Relaxed structures: Imma Zn2SnO4(001) [spinel (100)] on Fm-3m SrS(100)

1 cell of Zn2SnO4(001) on 2 of SrS(100), with [010] along [001]; the film is strained by +0.7% and −3.4% in the plane and +1.7% along its normal. The learned potential PET-MAD placed the film on the substrate, for up to three pairs of terminations. DFT then relaxed up to 6 Å on each side of the interface, with the rest of the substrate held and the rest of the film rigid, and the same atoms of each slab alone.

The strained slab of Imma Zn2SnO4(001) [spinel (100)] alone (48 O, 12 Sn and 24 Zn atoms), relaxed in r2SCAN+rVV10:
84
Lattice="4.2603 4.2603 0 -4.2603 4.2603 0 0 0 38.4" pbc="T T F"
O 2.124 3.897 6.887
Zn -1.81 6.293 6.879
O -0.47 2.3 7.063
Zn -2.295 2.513 7.18
Zn 3.862 4.657 7.326
O -2.535 4.596 7.368
O 0.085 6.556 7.41
Zn 0.618 3.578 8.036
O -0.168 0.185 9.445
O 2.037 2.325 9.427
O -2.358 2.481 9.459
Sn -2.364 4.546 9.463
O -0.28 4.558 9.462
Sn -0.151 6.628 9.467
Zn -1.263 1.334 10.686
O -2.269 4.601 11.503
O -0.248 6.565 11.504
Zn 1.945 2.406 11.63
Zn -0.209 4.51 11.664
O -0.12 2.457 11.806
O 1.869 4.451 11.805
Zn -3.382 3.448 12.625
Sn -0.186 2.382 13.848
O 1.89 2.437 13.831
O -0.132 4.457 13.831
Sn 1.944 4.512 13.849
O -0.239 0.307 13.868
O -2.261 2.327 13.865
Zn -1.25 5.579 15.072
O -0.252 2.316 15.896
O 2.012 4.578 15.896
Zn -0.184 0.251 16.05
Zn -2.314 2.382 16.052
O -2.381 4.446 16.206
O -0.118 6.707 16.205
Zn 0.878 3.448 17.03
O -0.132 0.197 18.236
O -2.37 2.437 18.236
O 1.999 2.327 18.27
Sn -2.317 4.512 18.254
O -0.239 4.567 18.273
Sn -0.186 6.642 18.253
Zn -1.25 1.318 19.477
O -2.248 4.578 20.302
O -0.252 6.577 20.301
Zn 1.946 2.382 20.457
Zn -0.184 4.512 20.455
O -0.117 2.447 20.61
O 1.879 4.446 20.611
Zn -3.382 3.448 21.435
O 1.89 2.437 22.642
O -0.132 4.457 22.641
O -0.239 0.307 22.678
O -2.261 2.327 22.675
Sn -0.186 2.382 22.658
Sn 1.944 4.512 22.659
Zn -1.25 5.579 23.883
O -0.252 2.316 24.707
O 2.012 4.578 24.707
Zn -0.184 0.251 24.86
Zn -2.314 2.382 24.862
O -2.381 4.446 25.016
O -0.118 6.707 25.016
Zn 0.878 3.448 25.84
O -0.123 0.189 27.008
O -2.378 2.444 27.009
O 2.006 2.322 27.081
Sn -2.315 4.512 27.064
O -0.245 4.572 27.083
Sn -0.185 6.642 27.064
Zn -1.249 1.318 28.197
O -2.267 4.561 29.126
O -0.237 6.594 29.126
Zn 1.965 2.362 29.27
O -0.117 2.452 29.289
O 1.877 4.446 29.288
Zn -0.208 4.535 29.273
Zn -3.381 3.446 30.349
Sn -0.189 2.378 31.298
Sn 1.948 4.515 31.297
O -0.289 0.353 31.534
O -2.213 2.28 31.537
O 1.828 2.498 31.452
O -0.071 4.396 31.45

The interface (48 O, 12 S, 12 Sn, 12 Sr and 24 Zn atoms), relaxed in r2SCAN+rVV10:
108
Lattice="4.2603 4.2603 0 -4.2603 4.2603 0 0 0 56" pbc="T T F"
S 0.004 0.003 6.735
S 0.004 4.264 6.735
Sr -2.126 2.133 6.78
Sr -2.126 6.393 6.78
S -2.127 2.134 9.738
S 2.133 2.134 9.738
Sr -4.255 4.264 9.722
Sr 0.005 4.264 9.722
S 0 0 12.744
Sr -2.13 2.13 12.744
Sr 2.13 2.13 12.744
S 0 4.26 12.744
Sr 0 0 15.757
S -2.13 2.13 15.757
S 2.13 2.13 15.757
Sr 0 4.26 15.757
Sr -2.129 6.378 18.74
S 0.001 8.509 18.737
S -0.008 4.237 18.774
Sr 2.123 6.372 18.792
Sr -0.025 8.483 21.564
S 2.105 6.343 21.71
S -2.082 6.387 21.994
Sr -0.152 4.058 22.623
Sn -1.863 6.579 24.532
O 2.522 4.384 24.585
O 0.206 6.683 24.592
O 0.346 2.201 24.657
O -1.962 4.524 24.652
Sn -3.99 4.43 24.951
Zn 1.436 5.603 25.809
O -1.864 6.57 26.636
Zn 0.365 2.432 26.831
Zn -1.732 4.54 26.832
O -3.858 4.566 26.904
O -1.711 2.459 26.981
O 0.31 4.478 26.987
Zn -0.794 7.633 27.886
Sn -1.785 2.383 29.03
O 0.29 2.446 29.014
O -1.721 4.458 29.014
Sn 0.345 4.511 29.049
O 2.408 4.569 29.074
O 0.401 6.574 29.075
Zn -2.851 5.577 30.257
O -1.853 2.315 31.081
O 0.411 4.576 31.081
Zn 2.475 4.511 31.235
Zn 0.345 6.641 31.236
O -3.982 4.445 31.39
O -1.719 6.706 31.39
Zn -0.723 3.447 32.214
Sn -3.918 4.511 33.438
O 2.528 4.456 33.42
Sn -1.787 6.641 33.437
O 0.289 6.696 33.421
O 0.398 2.325 33.455
O -1.841 4.566 33.458
Zn 1.409 5.577 34.662
O -3.849 4.576 35.486
O -1.853 6.575 35.486
Zn 0.345 2.381 35.642
Zn -1.785 4.511 35.64
O -1.718 2.446 35.795
O 0.278 4.445 35.795
Zn -0.723 7.708 36.62
Sn -1.787 2.381 37.842
O 0.289 2.436 37.826
O -1.733 4.456 37.825
Sn 0.343 4.511 37.843
O 2.42 4.566 37.863
O 0.398 6.586 37.86
Zn -2.851 5.577 39.067
O -1.853 2.315 39.891
O 0.411 4.576 39.891
Zn 2.475 4.511 40.045
Zn 0.345 6.641 40.047
O -3.982 4.445 40.2
O -1.719 6.706 40.2
Zn -0.723 3.447 41.025
Sn -3.918 4.511 42.248
O 2.528 4.456 42.23
Sn -1.787 6.641 42.247
O 0.289 6.696 42.231
O 0.398 2.325 42.265
O -1.841 4.566 42.268
Zn 1.409 5.577 43.472
O -3.849 4.576 44.296
O -1.853 6.575 44.296
Zn 0.345 2.381 44.452
Zn -1.785 4.511 44.45
O -1.713 2.453 44.579
O 0.272 4.44 44.579
Zn -0.721 7.706 45.416
Sn -1.798 2.367 46.62
Sn 0.356 4.523 46.62
O 2.412 4.572 46.635
O 0.407 6.578 46.634
O 0.262 2.463 46.678
O -1.704 4.428 46.679
Zn -2.849 5.579 48.033
O -1.94 2.231 48.745
O 0.497 4.663 48.743
Zn 2.603 4.38 48.829
Zn 0.215 6.772 48.828
O -3.989 4.44 49
O -1.712 6.712 49.008
Zn -0.724 3.45 49.251

The strained slab of Imma Zn2SnO4(001) [spinel (100)] alone (48 O, 12 Sn and 24 Zn atoms), relaxed in r2SCAN+rVV10:
84
Lattice="4.2603 4.2603 0 -4.2603 4.2603 0 0 0 38.4" pbc="T T F"
O 0.455 2.239 6.928
O 2.57 4.385 6.865
O -1.909 4.604 6.928
O 0.236 6.719 6.865
Sn -3.926 4.483 7.086
Sn -1.788 6.621 7.086
Zn 1.403 5.552 8.062
Zn 0.317 2.378 9.125
Zn -1.771 4.466 9.126
O -3.857 4.552 9.092
O -1.857 6.552 9.092
O -1.743 2.406 9.272
O 0.288 4.437 9.272
Zn -0.727 7.682 10.202
Sn -1.792 2.357 11.332
O 0.277 2.417 11.308
O -1.732 4.426 11.309
Sn 0.338 4.487 11.333
O 2.405 4.55 11.377
O 0.401 6.553 11.377
Zn -2.857 5.553 12.552
O -1.859 2.291 13.376
O 0.405 4.552 13.376
Zn 2.469 4.486 13.53
Zn 0.339 6.617 13.532
O -3.988 4.42 13.685
O -1.724 6.682 13.685
Zn -0.729 3.423 14.51
O 2.522 4.431 15.716
Sn -3.923 4.487 15.734
Sn -1.793 6.617 15.733
O 0.283 6.672 15.716
O 0.392 2.301 15.75
O -1.846 4.542 15.753
Zn 1.403 5.553 16.957
O -3.855 4.552 17.781
O -1.859 6.551 17.781
Zn 0.339 2.357 17.937
Zn -1.791 4.486 17.935
O -1.724 2.422 18.09
O 0.273 4.42 18.09
Zn -0.729 7.683 18.915
Sn -1.793 2.356 20.138
O 0.283 2.412 20.121
O -1.738 4.431 20.121
Sn 0.337 4.487 20.139
O 2.414 4.542 20.158
O 0.392 6.561 20.155
Zn -2.857 5.553 21.362
O -1.859 2.291 22.186
O 0.405 4.552 22.187
Zn 2.469 4.486 22.34
Zn 0.339 6.617 22.342
O -3.988 4.42 22.496
O -1.724 6.682 22.495
Zn -0.729 3.423 23.32
O 2.522 4.431 24.526
Sn -3.923 4.487 24.544
Sn -1.793 6.617 24.543
O 0.283 6.672 24.526
O 0.392 2.301 24.56
O -1.846 4.542 24.563
Zn 1.403 5.553 25.767
O -3.855 4.552 26.592
O -1.859 6.551 26.591
Zn 0.339 2.357 26.747
Zn -1.791 4.486 26.745
O -1.719 2.428 26.875
O 0.266 4.416 26.874
Zn -0.727 7.682 27.711
Sn -1.804 2.342 28.916
Sn 0.35 4.498 28.915
O 2.406 4.548 28.93
O 0.401 6.554 28.93
O 0.256 2.438 28.974
O -1.71 4.403 28.974
Zn -2.855 5.554 30.328
O -1.945 2.206 31.041
O 0.492 4.639 31.039
Zn 2.597 4.356 31.125
Zn 0.21 6.748 31.124
O -3.995 4.415 31.296
O -1.718 6.688 31.304
Zn -0.73 3.426 31.546
